Relaxed structures from a DFT study of these cases:
- a Si dangling bond (backed by three O) with added CH3 near the interface of SiO2 on Si(001)
- a Si dangling bond (backed by three O) near the interface of SiO2 on Si(001)

They can include metastable forms and reference structures, such as a clean host or a free molecule. Learned potentials proposed many of the starting structures, and made any amorphous part.

A periodic cell (CH8O86Si166), relaxed in r2SCAN:
261
Lattice="12.1738 0 0 0 12.1738 0 -0.3008 0.1299 29.8115" pbc="T T T"
O 0.97 8.324 0.003
O 5.978 6.07 0.103
Si 9.366 11.25 0.109
O 3.815 1.388 0.211
Si 2.466 8.946 0.401
Si 2.265 0.923 0.541
O 10.424 10.088 0.476
Si 4.489 5.552 0.638
Si 11.733 7.675 0.636
Si 7.121 10.566 0.628
Si 5.294 1.921 0.696
Si 11.914 3.909 0.73
Si 7.466 6.617 0.673
Si 9.565 3.283 0.89
O 9.885 0.304 1.012
Si 2.329 10.98 1.679
Si 3.524 7.34 1.824
Si 6.119 0.08 1.923
Si 1.12 2.435 1.95
Si 7.209 8.59 1.932
Si 10.912 9.432 1.923
Si 8.419 4.965 2.035
Si 12.107 5.867 1.986
Si 4.827 3.736 2.069
Si 9.667 1.395 2.217
Si 4.178 11.561 3.146
Si 5.33 8.011 3.241
Si 0.52 10.418 3.163
Si 2.924 3.142 3.315
Si 1.77 6.642 3.261
Si 9.044 9.095 3.331
Si 7.809 0.691 3.433
Si 11.585 1.784 3.45
Si 6.647 4.285 3.41
Si 10.252 5.555 3.387
Si 1.128 8.551 4.543
Si 3.549 1.222 4.563
Si 5.996 6.181 4.642
Si 4.755 9.806 4.63
Si 10.879 3.68 4.695
Si 2.369 4.919 4.724
Si 8.445 10.964 4.67
Si -0.045 12.111 4.723
Si 7.208 2.483 4.789
Si 9.655 7.345 4.76
Si 1.782 0.612 6.019
Si 5.334 1.837 6.022
Si 0.523 4.309 6.049
Si 4.205 5.532 6.041
Si 11.525 7.974 6.021
Si 2.932 9.159 5.974
Si 6.597 10.372 6.013
Si 10.264 11.559 6.048
Si 9.067 3.075 6.081
Si 7.803 6.739 6.06
Si 9.671 1.232 7.4
Si 1.144 2.458 7.371
Si 4.778 3.68 7.384
Si 8.43 4.906 7.415
Si -0.072 6.139 7.393
Si 3.569 7.358 7.38
Si 7.206 8.563 7.411
Si 10.88 9.759 7.42
Si 2.359 10.969 7.383
Si 5.987 12.198 7.381
Si 7.823 0.642 8.737
Si 11.495 1.861 8.747
Si 2.957 3.083 8.742
Si 6.6 4.277 8.761
Si 10.27 5.526 8.751
Si 1.754 6.73 8.75
Si 5.389 7.944 8.77
Si 9.043 9.149 8.775
Si 0.531 10.398 8.761
Si 4.173 11.577 8.751
Si -0.076 0.057 10.122
Si 3.562 1.25 10.095
Si 7.232 2.464 10.117
Si 10.896 3.697 10.11
Si 2.373 4.904 10.115
Si 5.986 6.098 10.135
Si 9.636 7.308 10.139
Si 1.123 8.553 10.096
Si 4.786 9.77 10.121
Si 8.435 11.001 10.104
Si 2.948 9.143 11.447
Si 1.746 0.666 11.486
Si 5.391 1.851 11.451
Si 9.06 3.109 11.471
Si 0.566 4.283 11.476
Si 4.169 5.501 11.525
Si 7.813 6.684 11.514
Si 11.477 7.931 11.461
Si 6.611 10.4 11.468
Si 10.256 11.632 11.461
Si 5.997 0.055 12.833
Si 9.676 1.304 12.828
Si -0.035 6.108 12.815
Si 7.187 8.553 12.798
Si 10.829 9.771 12.773
Si 2.332 10.966 12.774
Si 1.185 2.49 12.895
Si 4.808 3.644 12.855
Si 8.443 4.87 12.926
Si 3.531 7.354 12.86
Si 8.99 9.202 14.131
Si 0.497 10.33 14.093
Si 4.141 11.557 14.136
Si 7.826 0.755 14.172
Si 11.493 1.911 14.215
Si 10.354 5.521 14.193
Si 5.372 7.984 14.176
Si 3.049 3.019 14.291
Si 6.577 4.229 14.291
Si 1.735 6.705 14.257
Si 8.368 11.072 15.446
Si -0.104 12.16 15.418
Si 5.976 6.169 15.502
Si 9.723 7.408 15.452
Si 3.594 1.108 15.63
Si 10.922 3.721 15.641
Si 2.505 4.899 15.607
Si 1.048 8.554 15.568
Si 4.774 9.791 15.561
Si 7.147 2.396 15.767
Si 7.944 6.596 16.664
Si 10.28 11.448 16.73
Si 1.772 0.122 16.802
Si 2.827 9.369 16.827
Si 6.441 10.935 16.791
Si 8.893 3.56 16.9
Si 0.677 4.348 16.93
Si 11.253 8.473 16.908
Si 5.53 1.05 17.02
Si 4.302 5.581 17.028
O 8.295 5.071 17.15
O 10.735 9.97 17.272
O 2.31 10.838 17.329
O 0.395 5.812 17.591
H 4.789 4.358 17.735
H 10.037 0.167 17.895
O 7.846 7.632 17.922
O 1.253 0.813 18.183
O 1.028 3.397 18.214
O 3.061 8.437 18.174
O 6.891 10.169 18.188
O 9.253 3.113 18.437
O 11.36 7.866 18.424
Si 4.138 7.312 18.664
Si 7.027 8.684 18.825
Si 11.724 6.36 18.854
Si 1.578 2.131 19.047
O 10.384 5.484 19.004
O 5.532 8.088 18.965
Si 4.574 1.334 19.22
O 3.188 2.224 19.238
Si 9.677 4.164 19.607
O 4.233 12.017 19.796
H 1.73 10.04 19.907
O 3.717 6.728 20.144
O 5.602 2.101 20.213
O 0.45 6.325 20.179
O 7.827 8.813 20.218
H 1.097 11.633 20.298
O 8.397 4.652 20.434
O 0.781 2 20.452
O 10.758 3.438 20.525
C 1.719 10.822 20.666
O 6.066 5.727 20.802
O 10.592 0.879 21.125
O 8.003 1.475 21.072
O 8.72 11.147 21.111
Si 3.411 11.376 21.079
Si 11.533 2.208 21.195
H 2.443 7.878 21.152
Si 4.706 6.367 21.404
Si 6.551 2.022 21.52
Si 7.266 4.928 21.528
Si 8.139 9.698 21.537
Si 9.111 0.442 21.637
H 1.264 10.411 21.568
Si 0.559 6.874 21.692
O 4.257 10.127 21.686
O 1.798 7.894 21.868
O 6.725 3.517 22.115
O 11.362 7.632 22.067
O 3.357 0.362 22.219
O 5.075 7.711 22.206
O 4.003 5.251 22.336
O 6.76 9.81 22.359
O 9.243 9.035 22.49
Si 5.257 9.271 22.6
O 5.883 1.07 22.658
O 11.77 2.634 22.737
O 0.731 5.583 22.651
O 7.78 5.836 22.769
Si 4.351 1.134 23.218
O 3.921 2.687 23.173
O 9.977 4.57 23.217
Si 10.418 8.229 23.22
O 9.029 0.52 23.254
Si 3.884 4.231 23.589
Si 10.994 3.495 23.869
Si 8.959 5.651 23.864
O 9.745 7.039 24.099
Si 1.066 5.263 24.194
O 11.304 9.147 24.225
O 4.987 9.434 24.199
O 2.461 4.483 24.302
O 11.295 0.229 24.46
Si 9.84 0.918 24.585
O 4.255 0.452 24.693
O 5.052 4.512 24.683
O 10.074 2.506 24.753
O -0.092 4.279 24.774
O 1.123 6.643 25.018
O 1.698 11.994 24.957
O 4.807 7.049 25.13
O 8.388 5.118 25.269
Si 5.438 8.503 25.451
O 7.065 8.483 25.602
Si 0.222 12.155 25.605
Si 11.184 9.375 25.834
Si 3.088 12.271 25.759
O 9.052 0.42 25.882
Si 4.949 5.619 25.861
O 9.59 9.424 26.089
O -0.239 10.748 26.302
Si 1.117 7.363 26.466
O 2.266 8.505 26.484
O 0.313 1.315 26.563
O 11.867 8.129 26.633
Si 8.075 9.256 26.615
O 2.91 1.385 26.735
Si 7.749 5.071 26.745
O 3.304 10.993 26.721
O 3.677 5.25 26.768
O 6.281 5.745 26.756
O 7.45 10.738 26.82
O 4.82 8.966 26.88
O 7.456 3.547 27.179
Si 3.321 9.467 27.245
Si 8.272 12.084 27.179
Si 1.557 1.923 27.456
O 1.753 3.543 27.614
O 1.382 6.199 27.583
O 7.267 1.029 27.75
Si 2.477 5.002 27.81
O 8.734 5.864 27.764
O 8.177 8.462 28.018
Si 7.283 2.51 28.397
O 9.323 11.727 28.355
Si 8.741 7.145 28.792
O 3.012 9.371 28.834
O 1.267 1.209 28.885
H -0.158 4.28 29.134
O 5.891 2.607 29.237
H 6.031 10.479 29.197
O 8.56 2.79 29.344
O 3.158 5.155 29.275
O 10.271 7.416 29.324

A periodic cell (CH8O86Si166), relaxed in r2SCAN:
261
Lattice="12.1738 0 0 0 12.1738 0 -0.3008 0.1299 29.8115" pbc="T T T"
O 0.971 8.338 -0.002
O 5.979 6.085 0.097
Si 9.367 11.264 0.104
O 3.815 1.403 0.206
Si 2.467 8.96 0.396
Si 2.265 0.938 0.536
O 10.424 10.102 0.471
Si 4.49 5.566 0.633
Si 11.733 7.689 0.63
Si 7.121 10.581 0.623
Si 5.295 1.935 0.691
Si 11.914 3.924 0.725
Si 7.466 6.631 0.668
Si 9.566 3.298 0.885
O 9.885 0.318 1.007
Si 2.329 10.995 1.674
Si 3.524 7.354 1.819
Si 6.12 0.094 1.918
Si 1.121 2.449 1.945
Si 7.209 8.604 1.927
Si 10.913 9.447 1.918
Si 8.419 4.979 2.03
Si 12.108 5.881 1.981
Si 4.827 3.75 2.064
Si 9.667 1.41 2.212
Si 4.179 11.576 3.141
Si 5.331 8.025 3.236
Si 0.52 10.432 3.158
Si 2.924 3.157 3.311
Si 1.77 6.656 3.256
Si 9.045 9.11 3.326
Si 7.81 0.705 3.428
Si 11.586 1.799 3.445
Si 6.648 4.3 3.405
Si 10.252 5.57 3.383
Si 1.129 8.566 4.539
Si 3.549 1.236 4.558
Si 5.997 6.195 4.638
Si 4.756 9.82 4.625
Si 10.88 3.695 4.691
Si 2.369 4.933 4.719
Si 8.446 10.978 4.665
Si -0.044 12.126 4.718
Si 7.208 2.498 4.784
Si 9.656 7.36 4.755
Si 1.783 0.626 6.014
Si 5.335 1.852 6.017
Si 0.524 4.323 6.044
Si 4.205 5.547 6.036
Si 11.525 7.988 6.016
Si 2.933 9.174 5.969
Si 6.598 10.386 6.008
Si 10.265 11.574 6.043
Si 9.067 3.089 6.076
Si 7.804 6.753 6.055
Si 5.988 0.039 7.376
Si 9.671 1.246 7.396
Si 1.145 2.472 7.366
Si 4.779 3.694 7.379
Si 8.431 4.921 7.41
Si -0.071 6.153 7.388
Si 3.569 7.372 7.375
Si 7.207 8.577 7.406
Si 10.881 9.773 7.415
Si 2.36 10.983 7.379
Si 7.824 0.657 8.732
Si 11.495 1.875 8.742
Si 2.958 3.097 8.738
Si 10.271 5.54 8.746
Si 1.755 6.745 8.745
Si 4.174 11.591 8.746
Si 6.601 4.291 8.756
Si 5.39 7.958 8.765
Si 9.044 9.163 8.77
Si 0.531 10.412 8.756
Si -0.075 0.072 10.117
Si 3.563 1.265 10.091
Si 7.233 2.478 10.112
Si 10.897 3.712 10.105
Si 2.373 4.918 10.111
Si 5.987 6.113 10.131
Si 9.636 7.323 10.134
Si 1.124 8.567 10.091
Si 4.787 9.785 10.116
Si 8.435 11.016 10.1
Si 5.392 1.865 11.446
Si 2.949 9.157 11.442
Si 1.746 0.68 11.481
Si 9.061 3.124 11.466
Si 0.567 4.298 11.471
Si 4.17 5.515 11.52
Si 7.813 6.699 11.509
Si 11.478 7.946 11.456
Si 6.612 10.415 11.463
Si 10.257 11.646 11.457
Si 5.997 0.069 12.829
Si 9.676 1.319 12.823
Si -0.034 6.123 12.811
Si 7.188 8.568 12.793
Si 10.829 9.785 12.769
Si 2.333 10.98 12.769
Si 1.186 2.504 12.891
Si 4.808 3.658 12.851
Si 8.443 4.885 12.921
Si 3.532 7.368 12.855
Si 8.991 9.216 14.127
Si 0.498 10.344 14.089
Si 4.142 11.572 14.132
Si 7.827 0.769 14.167
Si 11.494 1.925 14.21
Si 10.354 5.535 14.188
Si 5.372 7.998 14.172
Si 3.05 3.033 14.287
Si 6.578 4.243 14.287
Si 1.736 6.72 14.252
Si 9.724 7.422 15.448
Si 8.368 11.086 15.442
Si -0.103 12.175 15.414
Si 5.976 6.183 15.498
Si 3.595 1.123 15.626
Si 10.922 3.735 15.637
Si 2.505 4.914 15.602
Si 1.049 8.569 15.564
Si 4.775 9.805 15.557
Si 7.148 2.41 15.762
Si 7.944 6.61 16.66
Si 10.28 11.463 16.725
Si 1.773 0.137 16.797
Si 2.828 9.384 16.823
Si 6.441 10.949 16.787
Si 8.894 3.575 16.895
Si 0.678 4.362 16.925
Si 11.254 8.487 16.903
Si 5.531 1.064 17.015
Si 4.302 5.596 17.024
O 8.295 5.085 17.146
O 10.735 9.984 17.267
O 2.311 10.853 17.325
O 0.396 5.827 17.585
H 4.789 4.373 17.731
H 10.039 0.18 17.891
O 7.846 7.646 17.917
O 1.254 0.828 18.178
O 1.03 3.413 18.209
O 3.061 8.452 18.17
O 6.891 10.184 18.184
O 9.254 3.127 18.433
O 11.36 7.879 18.419
Si 4.138 7.327 18.659
Si 11.725 6.374 18.849
Si 7.027 8.698 18.821
Si 1.579 2.146 19.042
O 10.386 5.497 18.999
O 5.533 8.102 18.962
Si 4.574 1.348 19.216
O 3.189 2.238 19.234
Si 9.677 4.178 19.602
O 4.233 12.03 19.792
H 1.724 10.054 19.909
O 3.717 6.743 20.14
O 5.603 2.114 20.209
O 0.45 6.339 20.174
O 7.828 8.827 20.214
H 1.098 11.652 20.29
O 0.782 2.016 20.447
O 8.397 4.668 20.428
O 10.757 3.451 20.522
C 1.717 10.841 20.662
O 6.066 5.741 20.797
O 10.594 0.892 21.122
O 8.004 1.489 21.067
H 2.447 7.887 21.147
O 8.722 11.161 21.107
Si 3.41 11.39 21.074
Si 11.534 2.223 21.191
Si 4.706 6.381 21.399
Si 6.553 2.035 21.515
Si 7.267 4.942 21.523
Si 8.139 9.712 21.532
Si 9.113 0.455 21.633
H 1.258 10.439 21.567
Si 0.56 6.889 21.686
O 4.255 10.14 21.68
O 1.798 7.91 21.859
O 6.727 3.531 22.11
O 11.363 7.647 22.062
O 3.359 0.376 22.215
O 5.077 7.725 22.201
O 4.002 5.265 22.331
O 6.759 9.826 22.352
O 9.242 9.048 22.487
O 0.732 5.599 22.646
Si 5.257 9.285 22.595
O 5.884 1.084 22.654
O 11.771 2.648 22.733
O 7.781 5.851 22.763
O 9.03 0.535 23.25
Si 4.353 1.148 23.214
O 3.922 2.701 23.168
O 9.977 4.583 23.212
Si 10.418 8.243 23.215
Si 3.884 4.245 23.584
Si 10.995 3.509 23.864
Si 8.959 5.665 23.858
O 9.746 7.053 24.095
Si 1.067 5.278 24.188
O 11.304 9.161 24.219
O 4.988 9.448 24.194
O 2.461 4.497 24.297
O 11.296 0.243 24.455
Si 9.841 0.932 24.581
O 4.256 0.467 24.689
O 10.076 2.521 24.749
O 5.053 4.526 24.678
O -0.091 4.295 24.768
O 1.124 6.658 25.013
O 1.699 12.009 24.952
O 4.807 7.064 25.125
O 8.389 5.132 25.264
Si 5.438 8.517 25.445
O 7.066 8.498 25.596
Si 0.223 12.17 25.599
Si 3.089 0.112 25.754
Si 11.185 9.389 25.829
O 9.053 0.435 25.877
Si 4.949 5.634 25.856
O 9.591 9.438 26.085
O -0.238 10.762 26.296
Si 1.118 7.378 26.46
O 2.266 8.52 26.479
O 0.314 1.33 26.558
O 11.868 8.144 26.628
Si 8.076 9.27 26.61
O 2.91 1.4 26.731
Si 7.749 5.086 26.739
O 3.305 11.008 26.716
O 3.678 5.265 26.763
O 6.282 5.76 26.751
O 7.451 10.753 26.814
O 4.821 8.981 26.875
O 7.457 3.562 27.174
Si 3.322 9.481 27.24
Si 8.273 12.099 27.174
Si 1.558 1.938 27.451
O 1.753 3.558 27.608
O 1.382 6.214 27.577
O 7.268 1.044 27.745
Si 2.478 5.017 27.805
O 8.735 5.879 27.758
O 8.177 8.477 28.013
Si 7.284 2.524 28.392
O 9.324 11.741 28.351
Si 8.742 7.159 28.786
O 3.013 9.386 28.829
O 1.268 1.224 28.88
H -0.157 4.295 29.129
O 5.892 2.622 29.232
H 6.032 10.494 29.192
O 8.56 2.805 29.339
O 3.158 5.17 29.27
O 10.271 7.431 29.318

A periodic cell (CH8O86Si166), relaxed in r2SCAN:
261
Lattice="12.1738 0 0 0 12.1738 0 -0.3008 0.1299 29.8115" pbc="T T T"
O 0.968 8.324 0.001
O 5.976 6.07 0.101
Si 9.363 11.248 0.109
O 3.813 1.389 0.208
Si 2.464 8.945 0.399
Si 2.263 0.923 0.539
O 10.422 10.088 0.476
Si 4.487 5.551 0.636
Si 11.73 7.675 0.634
Si 7.118 10.566 0.627
Si 5.293 1.921 0.692
Si 11.912 3.909 0.729
Si 7.463 6.617 0.673
Si 9.563 3.284 0.888
O 9.882 0.304 1.01
Si 2.328 10.98 1.677
Si 3.522 7.339 1.822
Si 6.117 0.081 1.921
Si 1.119 2.436 1.947
Si 7.207 8.589 1.932
Si 10.911 9.432 1.922
Si 8.417 4.965 2.034
Si 12.105 5.867 1.984
Si 4.826 3.735 2.067
Si 9.665 1.395 2.215
Si 4.177 11.562 3.144
Si 5.328 8.011 3.24
Si 0.519 10.419 3.161
Si 2.922 3.143 3.313
Si 1.768 6.642 3.259
Si 9.043 9.096 3.33
Si 7.807 0.692 3.431
Si 11.584 1.785 3.447
Si 6.646 4.286 3.409
Si 10.25 5.556 3.386
Si 1.127 8.552 4.542
Si 3.548 1.223 4.561
Si 5.995 6.182 4.641
Si 4.754 9.807 4.628
Si 10.878 3.681 4.694
Si 2.368 4.92 4.722
Si 8.444 10.965 4.668
Si -0.046 12.112 4.721
Si 7.207 2.484 4.788
Si 9.654 7.346 4.759
Si 1.781 0.614 6.017
Si 5.333 1.839 6.02
Si 0.523 4.31 6.047
Si 4.204 5.534 6.039
Si 11.524 7.976 6.019
Si 2.931 9.161 5.973
Si 6.596 10.374 6.011
Si 10.263 11.561 6.046
Si 9.066 3.077 6.079
Si 7.802 6.741 6.059
Si 9.67 1.234 7.398
Si 1.144 2.46 7.369
Si 4.777 3.682 7.382
Si 8.429 4.908 7.413
Si -0.072 6.14 7.392
Si 3.568 7.36 7.379
Si 7.205 8.565 7.41
Si 10.879 9.761 7.418
Si 2.358 10.971 7.382
Si 5.986 12.2 7.379
Si 7.822 0.645 8.735
Si 11.495 1.864 8.744
Si 2.957 3.085 8.741
Si 10.27 5.529 8.749
Si 1.754 6.733 8.749
Si 4.172 11.579 8.749
Si 6.6 4.279 8.759
Si 5.389 7.946 8.769
Si 9.042 9.152 8.773
Si 0.53 10.401 8.758
Si -0.076 0.06 10.119
Si 3.562 1.253 10.094
Si 7.232 2.466 10.116
Si 10.897 3.7 10.107
Si 2.373 4.906 10.114
Si 5.986 6.101 10.134
Si 9.635 7.312 10.137
Si 1.123 8.556 10.094
Si 4.786 9.774 10.12
Si 8.434 11.006 10.103
Si 2.948 9.145 11.445
Si 1.745 0.669 11.483
Si 5.39 1.854 11.45
Si 9.061 3.112 11.469
Si 0.566 4.286 11.473
Si 4.17 5.503 11.524
Si 7.813 6.687 11.512
Si 11.477 7.935 11.458
Si 6.611 10.406 11.467
Si 10.256 11.637 11.46
Si 5.997 0.06 12.835
Si 9.676 1.31 12.829
Si -0.035 6.112 12.812
Si 7.187 8.558 12.794
Si 10.828 9.776 12.77
Si 2.332 10.969 12.771
Si 1.185 2.493 12.892
Si 4.807 3.646 12.856
Si 8.445 4.873 12.923
Si 3.532 7.357 12.858
Si 8.99 9.208 14.128
Si 0.497 10.334 14.09
Si 4.141 11.56 14.136
Si 7.826 0.762 14.175
Si 11.495 1.919 14.215
Si 10.355 5.526 14.191
Si 5.373 7.988 14.174
Si 3.046 3.022 14.29
Si 6.581 4.23 14.288
Si 1.734 6.707 14.253
Si 9.723 7.415 15.448
Si 8.366 11.075 15.446
Si -0.104 12.165 15.414
Si 5.979 6.169 15.493
Si 3.592 1.111 15.629
Si 10.927 3.731 15.643
Si 2.502 4.903 15.606
Si 1.048 8.558 15.563
Si 4.773 9.793 15.561
Si 7.153 2.404 15.774
Si 7.942 6.603 16.658
Si 10.279 11.453 16.725
Si 1.77 0.122 16.8
Si 2.825 9.369 16.826
Si 6.438 10.938 16.791
Si 8.903 3.574 16.906
Si 0.679 4.356 16.939
Si 11.254 8.478 16.903
Si 5.53 1.054 17.018
Si 4.303 5.588 17.015
O 8.31 5.086 17.158
O 10.738 9.976 17.267
O 2.308 10.838 17.331
O 0.405 5.814 17.613
H 4.787 4.363 17.721
H 10.038 0.17 17.892
O 7.835 7.644 17.91
O 1.249 0.809 18.184
O 1.027 3.394 18.217
O 3.052 8.437 18.171
O 6.883 10.177 18.192
O 9.275 3.136 18.442
O 11.363 7.877 18.421
Si 4.129 7.306 18.658
Si 7.014 8.687 18.821
Si 11.747 6.384 18.876
Si 1.574 2.127 19.048
O 5.519 8.094 18.961
O 10.414 5.504 19.06
Si 4.573 1.332 19.217
O 3.184 2.215 19.242
Si 9.686 4.178 19.625
O 4.231 12.01 19.795
H 1.739 9.979 19.946
O 3.719 6.673 20.105
O 5.599 2.094 20.215
O 0.499 6.405 20.186
O 7.822 8.807 20.212
H 1.108 11.586 20.213
O 8.394 4.657 20.437
O 0.777 1.989 20.453
O 10.755 3.431 20.543
C 1.718 10.805 20.66
O 6.052 5.716 20.812
O 10.59 0.868 21.128
O 7.998 1.463 21.069
O 8.721 11.136 21.111
Si 3.413 11.376 21.076
Si 11.53 2.198 21.201
Si 4.673 6.357 21.387
Si 6.55 2.017 21.52
Si 7.257 4.927 21.531
H 2.118 8.523 21.46
Si 8.128 9.689 21.532
Si 9.108 0.432 21.637
H 1.218 10.486 21.578
Si 0.585 6.892 21.72
O 4.22 10.106 21.691
O 11.378 7.67 22.042
O 1.885 7.797 22.041
O 6.73 3.509 22.117
O 3.35 0.356 22.216
O 5.066 7.701 22.187
O 3.983 5.241 22.332
O 6.739 9.813 22.336
O 9.223 9.021 22.494
Si 5.245 9.253 22.59
O 5.876 1.064 22.655
O 11.771 2.617 22.745
O 0.712 5.585 22.658
O 7.778 5.833 22.772
Si 4.346 1.13 23.217
O 3.911 2.68 23.17
O 9.969 4.549 23.211
Si 10.42 8.229 23.207
O 9.023 0.511 23.253
Si 3.871 4.226 23.584
Si 10.987 3.481 23.871
Si 8.963 5.642 23.857
O 9.771 7.022 24.078
Si 1.056 5.255 24.198
O 11.296 9.15 24.219
O 4.983 9.421 24.189
O 2.447 4.47 24.301
O 11.289 0.22 24.46
Si 9.833 0.908 24.585
O 4.248 0.444 24.689
O 5.04 4.503 24.679
O 10.068 2.496 24.757
O -0.104 4.272 24.776
O 1.116 6.632 25.026
O 1.691 11.988 24.955
O 4.803 7.041 25.125
O 8.398 5.122 25.27
Si 5.432 8.495 25.445
O 7.06 8.478 25.598
Si 0.216 12.15 25.605
Si 11.177 9.371 25.831
Si 3.082 12.266 25.757
O 9.045 0.409 25.88
Si 4.944 5.611 25.856
O 9.582 9.418 26.085
O -0.246 10.742 26.302
Si 1.111 7.358 26.468
O 2.257 8.503 26.483
O 0.309 1.311 26.561
O 11.859 8.124 26.629
Si 8.068 9.251 26.613
O 2.904 1.382 26.731
Si 7.749 5.068 26.741
O 6.279 5.736 26.748
O 3.299 10.989 26.719
O 3.673 5.248 26.766
O 7.443 10.733 26.821
O 4.814 8.961 26.872
O 7.459 3.542 27.172
Si 3.316 9.462 27.242
Si 8.266 12.078 27.179
Si 1.553 1.921 27.454
O 1.749 3.541 27.611
O 1.378 6.198 27.588
O 7.264 1.026 27.75
Si 2.474 5 27.81
O 8.729 5.86 27.766
O 8.171 8.457 28.015
Si 7.282 2.508 28.394
O 9.319 11.722 28.354
Si 8.738 7.142 28.791
O 3.011 9.367 28.831
O 1.265 1.207 28.882
H -0.161 4.281 29.132
O 5.889 2.608 29.233
H 6.029 10.478 29.196
O 8.557 2.79 29.342
O 3.157 5.151 29.274
O 10.268 7.416 29.322
